Relaxed structures: Fddd TiSi2(010) on F-43m InAs(110)

5 cells of TiSi2(010) on 4 of InAs(110), with [001] along [1-10]; the film is strained by +1.9% and +1.2% in the plane and −0.2% along its normal. The learned potential PET-MAD placed the film on the substrate, for up to three pairs of terminations. DFT then relaxed up to 6 Å on each side of the interface, with the rest of the substrate held and the rest of the film rigid, and the same atoms of each slab alone.

The interface (44 As, 44 In, 60 Si and 30 Ti atoms), relaxed in r2SCAN+rVV10:
178
Lattice="-8.6093 0 0 -4.3047 -12.1754 0 0 0 48" pbc="T T F"
As -10.756 -10.453 6.677
As -6.452 -10.453 6.677
As -6.452 -4.366 6.677
As -2.147 -4.366 6.677
In -8.607 -11.742 7.41
In -4.302 -11.742 7.41
In -8.607 -5.654 7.41
In -4.302 -5.654 7.41
In -10.752 -9.142 8.989
In -6.447 -9.142 8.989
In -6.447 -3.054 8.989
In -2.143 -3.054 8.989
As -8.6 -7.621 9.111
As -4.296 -7.621 9.111
As -8.6 -1.533 9.111
As -4.296 -1.533 9.111
As -10.758 -10.622 11.204
As -6.453 -10.622 11.204
As -6.453 -4.535 11.204
As -2.148 -4.535 11.204
In -8.606 -12.154 11.264
In -4.301 -12.154 11.264
In -8.606 -6.067 11.264
In -4.301 -6.067 11.264
In -10.762 -9.132 13.381
In -6.457 -9.132 13.381
As -8.609 -7.61 13.381
As -4.305 -7.61 13.381
In -6.457 -3.044 13.381
In -2.152 -3.044 13.381
As -8.609 -1.522 13.381
As -4.305 -1.522 13.381
As -10.762 -10.653 15.533
As -6.457 -10.653 15.533
In -8.609 -6.088 15.533
In -4.305 -6.088 15.533
As -6.457 -4.566 15.533
As -2.152 -4.566 15.533
In -4.305 0 15.533
In 0 0 15.533
In -10.762 -9.132 17.685
In -6.457 -9.132 17.685
As -8.609 -7.61 17.685
As -4.305 -7.61 17.685
In -6.457 -3.044 17.685
In -2.152 -3.044 17.685
As -8.609 -1.522 17.685
As -4.305 -1.522 17.685
As -10.762 -10.653 19.838
As -6.457 -10.653 19.838
In -8.609 -6.088 19.838
In -4.305 -6.088 19.838
As -6.457 -4.566 19.838
As -2.152 -4.566 19.838
In -4.305 0 19.838
In 0 0 19.838
In -10.762 -9.132 21.99
In -6.457 -9.132 21.99
As -8.609 -7.61 21.99
As -4.305 -7.61 21.99
In -6.457 -3.044 21.99
In -2.152 -3.044 21.99
As -8.609 -1.522 21.99
As -4.305 -1.522 21.99
In -4.3 -12.142 24.073
As -10.746 -10.678 24.08
In -4.348 -6.113 24.145
In -8.593 -6.011 24.111
As -6.461 -10.658 24.172
As -2.201 -4.574 24.196
As -6.437 -4.512 24.186
In -4.303 -0.028 24.152
In -10.76 -9.059 26.127
As -8.648 -1.627 26.084
As -8.558 -7.651 26.186
As -4.295 -7.559 26.324
In -2.256 -2.998 26.338
In -6.401 -9.157 26.358
As -4.397 -1.466 26.362
In -6.495 -3.127 26.478
In -4.552 -12.146 28.061
As -10.97 -10.635 28.196
In -3.824 -5.825 28.37
In -8.662 -12.078 28.549
In -8.832 -6.688 28.576
As -6.465 -4.812 28.567
As -6.483 -10.337 28.787
As -1.931 -3.141 29.059
Si -8.509 -9.139 30.041
Si -8.553 -4.279 29.989
Si -4.053 -2.23 30.078
Si -3.529 -7.906 30.152
Si -7.614 -0.761 30.221
Ti -10.589 -5.718 30.622
Ti -1.903 -0.87 30.64
Ti -10.537 -10.576 30.653
Ti -6.202 -8.294 30.697
Ti -6.315 -3.23 30.694
Si -8.374 -11.844 31.428
Si -4.154 -4.579 31.36
Si -8.372 -6.967 31.465
Si -4.162 -9.558 31.627
Si -8.569 -2.228 31.682
Si -10.502 -8.149 31.898
Si -6.236 -5.772 31.875
Si -6.252 -10.687 31.96
Si -2.03 -3.417 31.972
Si -6.104 -0.826 32.028
Ti -8.39 -4.562 32.64
Ti -12.678 -11.875 32.675
Ti -8.37 -9.411 32.66
Ti -4.11 -6.987 32.689
Ti -4.065 -2.107 32.701
Si -6.239 -8.213 33.439
Si -10.562 -5.761 33.426
Si -6.238 -3.326 33.444
Si -1.933 -0.895 33.434
Si -10.523 -10.64 33.459
Si -8.386 -11.854 34.021
Si -8.39 -6.98 34.018
Si -4.094 -4.551 33.966
Si -4.09 -9.414 34.064
Si -8.379 -2.113 34.108
Ti -6.237 -10.644 34.735
Ti -10.544 -8.195 34.699
Ti -6.236 -5.773 34.696
Ti -1.939 -3.333 34.739
Ti -6.235 -0.899 34.736
Si -12.69 -11.851 35.475
Si -8.385 -9.416 35.475
Si -4.08 -6.981 35.475
Si -8.385 -4.545 35.475
Si -4.08 -2.11 35.475
Si -10.537 -10.635 36.094
Si -6.232 -8.2 36.094
Si -10.537 -5.765 36.094
Si -6.232 -3.33 36.094
Si -1.928 -0.894 36.094
Ti -8.385 -11.849 36.811
Ti -4.08 -9.414 36.811
Ti -8.385 -6.979 36.811
Ti -4.08 -4.544 36.811
Ti -8.385 -2.109 36.811
Si -6.232 -10.632 37.496
Si -10.536 -8.197 37.496
Si -6.232 -5.761 37.496
Si -1.927 -3.326 37.496
Si -6.232 -0.891 37.496
Si -12.684 -11.865 38.072
Si -8.379 -9.43 38.072
Si -4.074 -6.995 38.072
Si -8.379 -4.56 38.072
Si -4.074 -2.125 38.072
Ti -10.546 -10.63 38.827
Ti -6.242 -8.195 38.827
Ti -10.546 -5.76 38.827
Ti -6.242 -3.325 38.827
Ti -1.937 -0.89 38.827
Si -8.373 -11.842 39.645
Si -4.068 -9.407 39.645
Si -8.373 -6.972 39.645
Si -4.068 -4.537 39.645
Si -8.373 -2.102 39.645
Si -6.253 -10.71 39.991
Si -10.558 -8.274 39.991
Si -6.253 -5.839 39.991
Si -1.949 -3.404 39.991
Si -6.253 -0.969 39.991
Ti -12.638 -11.839 40.799
Ti -8.334 -9.404 40.799
Ti -4.029 -6.969 40.799
Ti -8.334 -4.534 40.799
Ti -4.029 -2.099 40.799
Si -10.071 -11.277 41.395
Si -5.767 -8.842 41.395
Si -10.071 -6.407 41.395
Si -5.767 -3.972 41.395
Si -1.462 -1.537 41.395

The strained slab of Fddd TiSi2(010) alone (60 Si and 30 Ti atoms), relaxed in r2SCAN+rVV10:
90
Lattice="-8.6093 0 0 -4.3047 -12.1754 0 0 0 25.6" pbc="T T F"
Si -8.051 -9.733 7.149
Si -3.77 -2.38 7.149
Si -3.744 -7.29 7.153
Si -7.997 -4.952 7.152
Si -7.994 -0.086 7.154
Ti -10.436 -10.619 7.747
Ti -6.133 -8.18 7.745
Ti -10.434 -5.748 7.749
Ti -6.132 -3.311 7.746
Ti -1.826 -0.878 7.75
Si -4.054 -4.638 8.342
Si -8.357 -11.95 8.352
Si -4.058 -9.503 8.367
Si -8.365 -7.089 8.383
Si -8.367 -2.212 8.397
Si -6.247 -10.609 8.849
Si -10.553 -8.171 8.847
Si -1.951 -3.305 8.844
Si -6.232 -5.736 8.864
Si -6.231 -0.864 8.864
Ti -12.707 -11.849 9.745
Ti -8.403 -4.543 9.746
Ti -8.405 -9.416 9.754
Ti -4.098 -6.982 9.755
Ti -4.1 -2.113 9.758
Si -10.533 -10.662 10.459
Si -6.228 -8.227 10.459
Si -10.534 -5.79 10.457
Si -6.227 -3.358 10.46
Si -1.924 -0.92 10.458
Si -8.389 -11.867 11.01
Si -4.085 -9.433 11.009
Si -8.389 -6.995 11.014
Si -4.084 -4.563 11.007
Si -8.389 -2.125 11.016
Ti -6.243 -10.646 11.707
Ti -10.547 -8.209 11.706
Ti -6.243 -5.776 11.708
Ti -1.938 -3.339 11.706
Ti -6.242 -0.904 11.708
Si -12.697 -11.862 12.492
Si -8.392 -9.427 12.492
Si -4.088 -6.992 12.492
Si -8.392 -4.557 12.492
Si -4.088 -2.122 12.492
Si -10.544 -10.646 13.112
Si -6.24 -8.211 13.112
Si -10.544 -5.776 13.112
Si -6.24 -3.341 13.112
Si -1.935 -0.906 13.112
Ti -8.392 -11.861 13.828
Ti -4.088 -9.426 13.828
Ti -8.392 -6.99 13.828
Ti -4.088 -4.555 13.828
Ti -8.392 -2.12 13.828
Si -6.239 -10.643 14.513
Si -10.544 -8.208 14.513
Si -6.239 -5.773 14.513
Si -1.934 -3.338 14.513
Si -6.239 -0.902 14.513
Si -12.691 -11.876 15.089
Si -8.386 -9.441 15.089
Si -4.082 -7.006 15.089
Si -8.386 -4.571 15.089
Si -4.082 -2.136 15.089
Ti -10.554 -10.641 15.844
Ti -6.249 -8.206 15.844
Ti -10.554 -5.771 15.844
Ti -6.249 -3.336 15.844
Ti -1.944 -0.901 15.844
Si -8.38 -11.853 16.663
Si -4.075 -9.418 16.663
Si -8.38 -6.983 16.663
Si -4.075 -4.548 16.663
Si -8.38 -2.113 16.663
Si -6.261 -10.721 17.009
Si -10.565 -8.286 17.009
Si -6.26 -5.851 17.009
Si -1.956 -3.416 17.009
Si -6.261 -0.981 17.009
Ti -12.646 -11.85 17.817
Ti -8.341 -9.415 17.817
Ti -4.036 -6.98 17.817
Ti -8.341 -4.545 17.817
Ti -4.036 -2.11 17.817
Si -10.078 -11.289 18.412
Si -5.774 -8.854 18.412
Si -10.079 -6.419 18.412
Si -5.774 -3.983 18.412
Si -1.469 -1.548 18.412
